Relaxed crystal structures

Tm4Os7Ge6 (Im-3m), relaxed in r2SCAN:
{"group": "Im-3m", "cell": {"a": 8.268}, "sites": [["Tm", "8c", 0.25, 0.25, 0.25], ["Os", "2a", 0, 0, 0], ["Os", "12d", 0.25, 0, 0.5], ["Ge", "12e", 0.3109, 0, 0]]}

TmCu2Ge2 (I4/mmm), relaxed in r2SCAN:
{"group": "I4/mmm", "cell": {"a": 3.98, "c": 10.277}, "sites": [["Tm", "2a", 0, 0, 0], ["Cu", "4d", 0, 0.5, 0.25], ["Ge", "4e", 0, 0, 0.3822]]}

TmRu2Ge2 (I4/mmm), relaxed in r2SCAN:
{"group": "I4/mmm", "cell": {"a": 4.229, "c": 9.684}, "sites": [["Tm", "2a", 0, 0, 0], ["Ru", "4d", 0, 0.5, 0.25], ["Ge", "4e", 0, 0, 0.3701]]}

TmCoGe (Pnma), relaxed in r2SCAN:
{"group": "Pnma", "cell": {"a": 6.826, "b": 4.19, "c": 7.12}, "sites": [["Tm", "4c", 0.013, 0.25, 0.2025], ["Co", "4c", 0.3447, 0.25, 0.9375], ["Ge", "4c", 0.2064, 0.25, 0.6029]]}

TmAuGe (P63mc), relaxed in r2SCAN:
{"group": "P6_3mc", "cell": {"a": 4.4, "c": 7.194}, "sites": [["Tm", "2a", 0, 0, 0], ["Au", "2b", "1/3", "2/3", 0.2026], ["Ge", "2b", "1/3", "2/3", 0.794]]}

TmNiGe (Pnma), relaxed in r2SCAN:
{"group": "Pnma", "cell": {"a": 6.774, "b": 4.162, "c": 7.176}, "sites": [["Tm", "4c", 0.0075, 0.25, 0.2075], ["Ni", "4c", 0.3085, 0.25, 0.9192], ["Ge", "4c", 0.1991, 0.25, 0.5896]]}

TmNiGe2 (Cmcm), relaxed in r2SCAN:
{"group": "Cmcm", "cell": {"a": 4.004, "b": 16.751, "c": 4.071}, "sites": [["Tm", "4c", 0, 0.1078, 0.25], ["Ni", "4c", 0, 0.3235, 0.25], ["Ge", "4c", 0, 0.4586, 0.25], ["Ge", "4c", 0, 0.7487, 0.25]]}

TmCo2Ge2 (I4/mmm), relaxed in r2SCAN:
{"group": "I4/mmm", "cell": {"a": 3.91, "c": 10.003}, "sites": [["Tm", "2a", 0, 0, 0], ["Co", "4d", 0, 0.5, 0.25], ["Ge", "4e", 0, 0, 0.374]]}

TmCo2Ge2 (I4/mmm), relaxed in PBEsol:
{"group": "I4/mmm", "cell": {"a": 3.873, "c": 9.951}, "sites": [["Tm", "2a", 0, 0, 0], ["Co", "4d", 0, 0.5, 0.25], ["Ge", "4e", 0, 0, 0.3738]]}

Tm3Fe2Ge3 (Cmcm), relaxed in r2SCAN:
{"group": "Cmcm", "cell": {"a": 4.166, "b": 10.507, "c": 13.757}, "sites": [["Tm", "4c", 0, 0.1409, 0.25], ["Tm", "8f", 0, 0.4203, 0.1115], ["Fe", "8f", 0, 0.2854, 0.5882], ["Ge", "4c", 0, 0.8388, 0.25], ["Ge", "8f", 0, 0.1184, 0.0422]]}

ZrOsGe (P-62m), relaxed in r2SCAN:
{"group": "P-62m", "cell": {"a": 6.729, "c": 3.814}, "sites": [["Zr", "3f", 0.4162, 0, 0], ["Os", "3g", 0.7553, 0, 0.5], ["Ge", "1a", 0, 0, 0], ["Ge", "2d", "1/3", "2/3", 0.5]]}
